Relaxed structures from a DFT study of Ti substituting for Al at the Σ5 (210)[001] symmetric tilt grain boundary in L12 Al3Sc

They can include metastable forms and reference structures, such as a clean host or a free molecule. Learned potentials proposed many of the starting structures, and made any amorphous part.

A bicrystal and its third vector (Al125Sc42Ti, net moment 1.9 μB), relaxed in r2SCAN:
168
Lattice="12.2598 0 0 0 9.1379 0.0052 0 0.0151 26.3647" pbc="T T T"
Al 2.042 1.536 0.209
Al 6.129 1.536 0.211
Al 10.216 1.536 0.209
Sc -0.001 8.482 0.867
Sc 4.087 8.479 0.871
Sc 8.172 8.479 0.871
Al 2.044 4.006 1.258
Al 6.129 4.007 1.26
Al 10.215 4.006 1.258
Al -0.001 2.271 1.918
Al 4.086 2.272 1.922
Al 8.172 2.272 1.922
Al 2.042 6.933 2.252
Al 6.129 6.93 2.253
Al 10.217 6.933 2.252
Al 2.042 0.466 2.857
Al 6.129 0.466 2.86
Al 10.217 0.466 2.857
Sc -0.001 5.033 2.954
Sc 4.087 5.033 2.959
Sc 8.172 5.033 2.959
Al -0.001 7.801 3.823
Al 4.086 7.8 3.826
Al 8.173 7.8 3.826
Al 2.043 3.207 3.872
Al 6.129 3.207 3.877
Al 10.216 3.207 3.872
Sc -0.001 1.393 4.737
Sc 4.086 1.392 4.74
Sc 8.172 1.392 4.74
Al 2.041 5.934 4.803
Al 6.129 5.935 4.806
Al 10.217 5.934 4.803
Al 2.042 8.689 5.633
Al 6.129 8.693 5.645
Al 10.216 8.689 5.633
Al -0.001 4.127 5.674
Al 4.089 4.124 5.693
Al 8.169 4.124 5.693
Al 2.053 2.29 6.591
Al 6.129 2.298 6.593
Al 10.205 2.29 6.591
Sc -0.001 6.868 6.603
Sc 4.085 6.868 6.596
Sc 8.174 6.868 6.596
Al -0.001 0.468 7.485
Al 4.084 0.47 7.5
Al 8.175 0.47 7.5
Al 2.053 5.04 7.549
Al 6.129 5.038 7.545
Al 10.206 5.04 7.549
Sc -0.001 3.209 8.377
Sc 4.101 3.199 8.438
Sc 8.157 3.199 8.438
Al 2.053 7.811 8.383
Al 6.129 7.797 8.388
Al 10.205 7.811 8.383
Al 2.02 1.405 9.333
Al 6.129 1.382 9.317
Al 10.238 1.404 9.333
Al -0.001 5.898 9.365
Al 4.089 5.922 9.363
Al 8.17 5.922 9.363
Sc -0.001 8.655 10.224
Sc 4.09 8.694 10.245
Sc 8.168 8.694 10.245
Al 2.023 4.096 10.341
Al 6.129 4.12 10.328
Al 10.236 4.096 10.341
Al 2.06 6.78 10.923
Al 6.129 6.792 10.926
Al 10.199 6.78 10.923
Ti -0.001 2.333 11.18
Al 4.08 2.325 11.272
Al 8.178 2.325 11.272
Al 2.013 0.634 11.922
Al 6.129 0.608 11.926
Al 10.246 0.634 11.922
Sc -0.001 5.294 12.346
Sc 4.107 5.252 12.324
Sc 8.151 5.252 12.324
Al 1.976 3.075 12.963
Al 6.129 3.066 12.97
Al 10.283 3.075 12.963
Al 6.129 7.636 13.375
Al 2.073 7.65 13.375
Al 10.185 7.65 13.375
Sc -0.001 0.731 14.033
Sc 4.098 0.707 14.049
Sc 8.16 0.707 14.049
Al 2.057 5.186 14.436
Al 6.129 5.163 14.446
Al 10.201 5.186 14.436
Al -0.001 6.912 15.083
Al 4.088 6.908 15.102
Al 8.17 6.908 15.102
Al 2.053 2.248 15.436
Al 10.206 2.248 15.436
Al 6.129 2.259 15.436
Al 2.047 8.72 16.033
Al 6.129 8.72 16.035
Al 10.211 8.72 16.033
Sc -0.001 4.153 16.133
Sc 4.087 4.153 16.148
Sc 8.172 4.153 16.148
Al -0.001 1.387 16.999
Al 4.085 1.385 17.008
Al 8.173 1.386 17.008
Al 2.043 5.978 17.052
Al 6.129 5.978 17.062
Al 10.215 5.978 17.052
Sc -0.001 7.791 17.909
Sc 4.088 7.793 17.918
Sc 8.171 7.793 17.918
Al 2.042 3.25 17.982
Al 10.216 3.25 17.982
Al 6.129 3.254 17.99
Al 2.042 0.492 18.817
Al 6.129 0.492 18.822
Al 10.217 0.492 18.817
Al -0.001 5.065 18.871
Al 4.084 5.063 18.877
Al 8.174 5.064 18.877
Sc -0.001 2.322 19.772
Sc 4.086 2.321 19.774
Sc 8.172 2.321 19.774
Al 2.042 6.892 19.771
Al 6.129 6.89 19.775
Al 10.217 6.892 19.771
Al 2.043 4.149 20.727
Al 10.216 4.149 20.727
Al 6.129 4.15 20.727
Al -0.001 8.718 20.666
Al 4.085 8.717 20.669
Al 8.174 8.717 20.669
Al 2.042 1.389 21.559
Al 6.129 1.388 21.56
Al 10.217 1.389 21.559
Sc -0.001 5.988 21.626
Sc 4.085 5.988 21.627
Sc 8.173 5.988 21.627
Al -0.001 3.257 22.542
Al 4.086 3.257 22.54
Al 8.173 3.257 22.54
Al 2.043 7.803 22.487
Al 6.129 7.801 22.488
Al 10.216 7.803 22.487
Sc -0.001 0.488 23.402
Sc 4.086 0.488 23.402
Sc 8.172 0.488 23.402
Al 2.044 5.061 23.507
Al 6.129 5.062 23.508
Al 10.215 5.061 23.507
Al 2.043 2.388 24.113
Al 6.129 2.387 24.114
Al 10.216 2.388 24.113
Al -0.001 6.869 24.444
Al 4.088 6.869 24.442
Al 8.171 6.869 24.442
Al 2.044 8.608 25.105
Al 6.129 8.606 25.106
Al 10.215 8.608 25.105
Sc -0.001 3.943 25.494
Sc 4.088 3.94 25.494
Sc 8.171 3.94 25.494
Al 2.047 6.136 26.158
Al 6.129 6.134 26.157
Al 10.212 6.136 26.157
